Relaxed point defects in InSn5Cu11BeMg2Te20 (I-4)

Each is one defect in a periodic cell, named by the atoms that it adds and removes. Nearby atoms may have rearranged, and its site needn't be the most stable one. Unless it was free, the lattice is the bulk crystal's, which may come from another functional.

One interstitial H atom (Be2Cu22HIn2Mg4Sn10Te40), relaxed in r2SCAN+rVV10 with the lattice free:
81
Lattice="-6.1344 6.1361 0.0002 12.2684 -0.0004 0.0001 -15.3361 15.3392 -30.604" pbc="T T T"
In -9.201 15.337 -30.565
Sn -18.393 18.408 -30.571
Sn -12.266 18.416 -30.593
In -15.324 15.342 -30.528
Te -7.66 16.854 -28.764
Te -16.861 19.954 -28.753
Te -13.794 16.856 -28.737
Te -10.718 19.96 -28.737
Cu -15.334 18.406 -27.389
Cu -9.181 18.403 -27.393
Cu -12.26 15.329 -27.338
Cu -6.122 15.349 -27.342
Te -7.578 13.704 -26.045
Te -1.434 13.687 -26.029
Te -16.953 16.99 -26.027
Te -10.805 16.974 -26.045
Cu -6.126 12.27 -24.482
Sn -15.329 15.337 -24.459
Cu -12.26 12.271 -24.447
Sn -9.192 15.338 -24.449
Te -10.921 13.804 -22.869
Te -4.795 13.799 -22.886
Te -13.593 16.877 -22.889
Te -7.465 16.874 -22.869
Mg -9.187 12.267 -21.381
Mg -3.066 12.273 -21.38
Cu -12.262 15.345 -21.311
Cu -6.126 15.332 -21.311
Te -4.554 10.563 -19.799
Te 1.581 10.56 -19.807
Te -13.834 13.981 -19.807
Te -7.699 13.977 -19.799
Sn -12.261 12.27 -18.255
Cu -9.194 9.202 -18.207
Cu -3.06 9.202 -18.2
Sn -6.126 12.271 -18.247
Te -7.716 10.605 -16.639
Te -1.578 10.608 -16.637
Te -10.676 13.932 -16.636
Te -4.537 13.937 -16.636
Be -6.131 9.202 -15.337
Be 0.01 9.204 -15.335
Cu -9.195 12.268 -15.334
Cu -3.057 12.273 -15.333
Te -7.529 7.611 -14.018
Te -1.391 7.607 -14.028
Te -4.73 10.797 -14.03
Te 1.412 10.795 -14.018
Cu -12.254 12.278 -12.457
Cu -6.124 12.271 -12.458
Sn -3.061 9.202 -12.443
Sn 3.07 9.197 -12.416
Te -4.753 7.638 -10.855
Te -7.484 10.773 -10.853
Te -1.36 10.771 -10.873
Te 1.361 7.626 -10.844
Cu -6.095 9.23 -9.356
Cu -0.033 9.189 -9.358
Mg 3.071 6.112 -9.299
Mg -3.035 6.152 -9.295
Te 7.627 4.452 -7.82
Te -7.613 7.825 -7.807
Te 1.567 4.387 -7.745
Te -1.559 7.898 -7.746
Cu 2.809 8.908 -6.471
Sn 0.105 6.235 -6.225
Cu 3.07 3.074 -6.119
Sn 6.117 6.11 -6.115
H -2.32 3.941 -5.762
Te -4.487 7.748 -4.561
Te 4.48 4.497 -4.527
Te 1.673 7.784 -4.517
Te -1.468 4.681 -4.402
Cu 0.027 3 -3.179
Cu 6.143 3.084 -3.211
Cu 3.08 6.131 -3.167
Cu -3.11 6.167 -3.123
Te 4.659 1.507 -1.81
Te 10.751 1.504 -1.776
Te 1.479 4.639 -1.822
Te 7.643 4.605 -1.776
